Relaxed structures from a DFT study of CH3CCH adsorbed on Ni(111)

They can include metastable forms and reference structures, such as a clean host or a free molecule. Learned potentials proposed many of the starting structures, and made any amorphous part.

A slab (C3H4Ni64, net moment 38.4 μB), relaxed in rev-vdW-DF2 with the first 32 atoms held:
71
Lattice="9.8909 0 0 -4.9455 8.5658 0 0 0 22.5" pbc="T T F"
Ni 0 0 6
Ni 2.473 0 6
Ni 4.946 0 6
Ni 7.418 0 6
Ni -1.236 2.141 6
Ni 1.236 2.141 6
Ni 3.709 2.141 6
Ni 6.182 2.141 6
Ni -2.473 4.283 6
Ni 0 4.283 6
Ni 2.473 4.283 6
Ni 4.946 4.283 6
Ni -3.709 6.424 6
Ni -1.236 6.424 6
Ni 1.236 6.424 6
Ni 3.709 6.424 6
Ni 0 1.428 8.019
Ni 2.473 1.428 8.019
Ni 4.946 1.428 8.019
Ni 7.418 1.428 8.019
Ni -1.236 3.569 8.019
Ni 1.236 3.569 8.019
Ni 3.709 3.569 8.019
Ni 6.182 3.569 8.019
Ni -2.473 5.71 8.019
Ni 0 5.71 8.019
Ni 2.473 5.71 8.019
Ni 4.946 5.71 8.019
Ni -3.709 7.852 8.019
Ni -1.236 7.852 8.019
Ni 1.236 7.852 8.019
Ni 3.709 7.852 8.019
Ni 1.247 0.709 10.039
Ni 3.708 0.709 10.041
Ni 6.19 0.708 10.023
Ni 8.675 0.702 10.036
Ni 4.955 2.85 10.025
Ni 0.004 2.853 10.027
Ni 2.48 2.852 10.028
Ni 7.428 2.851 10.023
Ni -1.235 5.005 10.037
Ni 1.238 4.995 10.027
Ni 3.715 4.992 10.028
Ni 6.185 5 10.041
Ni -2.472 7.138 10.034
Ni -0.007 7.133 10.037
Ni 2.477 7.136 10.027
Ni 4.954 7.132 10.039
Ni 4.988 0.014 12.014
Ni -1.223 2.131 12.021
Ni 6.198 2.132 12.026
Ni 1.242 2.178 12.022
Ni 3.732 2.163 12.027
Ni 7.428 4.239 12.014
Ni 0.001 4.289 12.022
Ni 2.471 4.284 12.031
Ni 4.939 4.252 12.027
Ni 1.232 6.42 12.022
Ni 3.681 6.401 12.022
Ni 2.489 8.559 12.021
Ni 2.532 0.076 12.106
Ni 6.146 6.335 12.105
Ni -1.26 6.438 12.096
Ni -4.927 8.555 12.076
C -3.698 7.844 13.414
C -2.484 7.146 13.479
H -4.226 8.148 14.334
H -0.866 6.239 14.652
C -1.823 6.764 14.786
H -2.497 6.104 15.356
H -1.632 7.674 15.378

A slab (C3H4Ni64, net moment 38.4 μB), relaxed in rev-vdW-DF2 with the first 32 atoms held:
71
Lattice="9.8909 0 0 -4.9455 8.5658 0 0 0 22.5" pbc="T T F"
Ni 0 0 6
Ni 2.473 0 6
Ni 4.946 0 6
Ni 7.418 0 6
Ni -1.236 2.141 6
Ni 1.236 2.141 6
Ni 3.709 2.141 6
Ni 6.182 2.141 6
Ni -2.473 4.283 6
Ni 0 4.283 6
Ni 2.473 4.283 6
Ni 4.946 4.283 6
Ni -3.709 6.424 6
Ni -1.236 6.424 6
Ni 1.236 6.424 6
Ni 3.709 6.424 6
Ni 0 1.428 8.019
Ni 2.473 1.428 8.019
Ni 4.946 1.428 8.019
Ni 7.418 1.428 8.019
Ni -1.236 3.569 8.019
Ni 1.236 3.569 8.019
Ni 3.709 3.569 8.019
Ni 6.182 3.569 8.019
Ni -2.473 5.71 8.019
Ni 0 5.71 8.019
Ni 2.473 5.71 8.019
Ni 4.946 5.71 8.019
Ni -3.709 7.852 8.019
Ni -1.236 7.852 8.019
Ni 1.236 7.852 8.019
Ni 3.709 7.852 8.019
Ni 1.242 0.711 10.028
Ni 3.709 0.71 10.024
Ni 6.182 0.708 10.024
Ni 8.658 0.711 10.029
Ni 0.01 2.855 10.028
Ni 2.484 2.865 10.037
Ni 4.955 2.857 10.04
Ni 7.424 2.85 10.028
Ni -1.229 4.994 10.027
Ni 1.254 4.993 10.038
Ni 3.72 4.997 10.033
Ni 6.184 4.989 10.041
Ni -2.484 7.126 10.038
Ni 0.001 7.132 10.023
Ni 2.483 7.135 10.041
Ni 4.945 7.133 10.04
Ni 0.009 0.037 12.023
Ni 7.409 0.022 12.027
Ni -1.216 2.143 12.03
Ni 1.254 2.148 12.022
Ni 3.718 2.099 12.015
Ni 6.207 2.111 12.027
Ni -2.427 4.258 12.023
Ni 0.022 4.281 12.023
Ni -1.238 6.417 12.022
Ni 1.209 6.441 12.015
Ni -2.473 8.556 12.022
Ni -0.003 8.557 12.025
Ni 4.999 4.193 12.106
Ni 2.514 4.296 12.096
Ni 6.18 6.414 12.082
Ni 3.665 6.503 12.107
C 4.948 5.702 13.413
C 3.736 5.002 13.479
H 5.475 6.012 14.332
H 2.111 4.11 14.653
C 3.076 4.62 14.787
H 3.743 3.945 15.348
H 2.902 5.527 15.388
